Relaxed structures from a DFT study of these cases:
- the reaction In(OiPr)* + iPrOH(g) → In(OiPr)2* + H* (on O) at a top In atom (originally bonded to 5 O) on bare bixbyite In2O3(111)
- a top In atom (originally bonded to 5 O) carrying 1 OiPr (the surface has 1 H on its O atoms) on bare bixbyite In2O3(111)
- a top In atom (originally bonded to 5 O) carrying 2 OiPr (the surface has 2 H on its O atoms) on bare bixbyite In2O3(111)

They can include metastable forms and reference structures, such as a clean host or a free molecule. Learned potentials proposed many of the starting structures, and made any amorphous part.

A slab (C6H16In48O74), relaxed in r2SCAN+rVV10 with the first 40 atoms held:
144
Lattice="14.3236 0 0 -7.1618 12.4046 0 0 0 27.5" pbc="T T F"
O -0.072 6.263 6
O 1.769 9.211 6
O -1.705 9.331 6
O 3.417 6.011 6.369
O -3.668 6.436 6.37
O 0.243 12.359 6.369
O 10.505 0.03 6.508
O 8.788 2.981 6.468
O 1.933 3.287 6.508
O 5.347 3.3 6.468
O 7.343 6.12 6.468
O 9.039 9.083 6.508
In -0.003 8.268 6.784
In 6.966 1.944 6.857
In 9.152 5.06 6.857
In 5.36 5.396 6.857
In -1.804 5.543 6.966
In 3.259 8.071 6.965
In -1.463 11.191 6.966
In 10.611 2.016 7.104
In 3.6 2.203 7.105
In 1.517 5.307 7.093
In 7.267 8.181 7.105
In -3.327 8.433 7.094
In 1.802 11.065 7.093
In 0.326 2.225 7.333
In -5.4 11.005 7.333
In 5.066 11.575 7.333
O 1.904 0.682 7.372
O 12.775 1.308 7.37
O 6.798 10.41 7.373
O 5.116 0.781 7.595
O 11.085 4.04 7.595
O 5.277 7.579 7.595
O -0.346 4.232 7.854
O 3.665 9.989 7.854
O -3.326 10.585 7.854
O 1.596 7.308 8.069
O -1.633 7.364 8.07
O 0.03 10.133 8.069
O 7.227 2.208 8.939
O 8.793 5.196 8.946
O 5.45 5.063 8.972
O 10.534 1.831 9.221
O 3.506 2.369 9.238
O 7.462 8.19 9.249
O -3.933 8.303 9.35
O 1.98 11.642 9.319
O 1.932 4.86 9.377
O 0.293 1.972 9.491
O -5.603 11.174 9.489
O 5.286 11.679 9.472
In 10.543 4.003 9.743
In 5.391 1.245 9.761
In 5.546 7.119 9.797
In 6.847 10.218 9.828
In 2.045 0.874 9.894
In 12.556 1.341 9.903
In -0.007 4.125 9.977
In 7.176 4.145 9.951
In -3.598 10.335 9.955
In 3.574 10.356 9.974
In 8.719 1.153 10.119
In 1.727 6.914 10.123
In -2.056 7.456 10.105
In 0.308 10.461 10.116
In 3.807 4.256 10.177
In 8.959 6.987 10.17
O -1.6 9.54 10.449
O -0.341 6.268 10.458
O 1.904 9.001 10.455
O -1.942 3.398 10.611
O 5.178 9.028 10.59
O -3.258 12.374 10.587
O 6.857 0.052 10.75
O 10.841 5.903 10.7
O 3.77 6.382 10.831
O 5.599 3.069 10.982
O 8.882 3.312 10.952
O 7.041 6.056 11.041
O 7.119 10.569 11.883
O 12.675 0.946 11.961
O 1.789 1.094 11.998
O 9.151 0.82 12.127
O 0.339 4.064 12.089
O -3.851 10.094 12.09
O 3.511 10.673 12.095
O 3.445 4.001 12.291
O 9.196 7.527 12.32
O 1.442 7.028 12.498
O 0.336 10.204 12.463
In -0.375 6.041 12.597
O -1.939 7.606 12.579
In 2.11 9.129 12.611
In -1.762 9.7 12.58
In 10.728 6.092 12.821
In -3.821 12.212 12.782
In -1.571 2.942 12.883
In 5.322 9.596 12.855
In 9.018 2.873 13.021
In 5.268 3.098 13.049
In 3.368 6.111 12.977
In 8.604 9.522 12.971
In 0.174 12.381 12.96
In 7.433 6.385 13.07
In 14.288 0.042 13.179
In 10.915 0.132 13.2
In 1.764 2.947 13.194
O -1.959 4.979 13.449
O 3.789 8.145 13.414
O -1.841 11.655 13.384
O 7.048 2.124 13.503
O 8.993 4.997 13.467
O 6.924 8.331 13.618
O 10.891 2.261 13.696
O 5.602 5.225 13.823
O -5.451 11.392 13.932
O 3.706 1.824 14.017
O 0.041 2.035 14.007
O 5.403 11.424 13.99
O 1.855 11.885 14.337
O 2.3 4.835 14.396
H 1.825 5.164 15.166
C 5.531 5.19 15.294
H 1.796 11.917 15.295
H 3.322 0.304 15.365
H 5.758 0.731 15.401
C 3.692 1.337 15.404
H 7.15 3.746 15.426
H 4.726 4.481 15.533
H 4.183 6.887 15.509
H 5.888 7.306 15.55
H 7.643 5.417 15.723
H 1.7 2.092 15.818
C 6.838 4.69 15.876
C 5.16 6.546 15.852
C 5.08 1.334 16
H 5.478 2.35 16.071
C 2.712 2.144 16.232
H 3.024 3.189 16.293
H 5.139 6.494 16.943
H 5.044 0.921 17.011
H 6.73 4.543 16.953
H 2.669 1.736 17.244
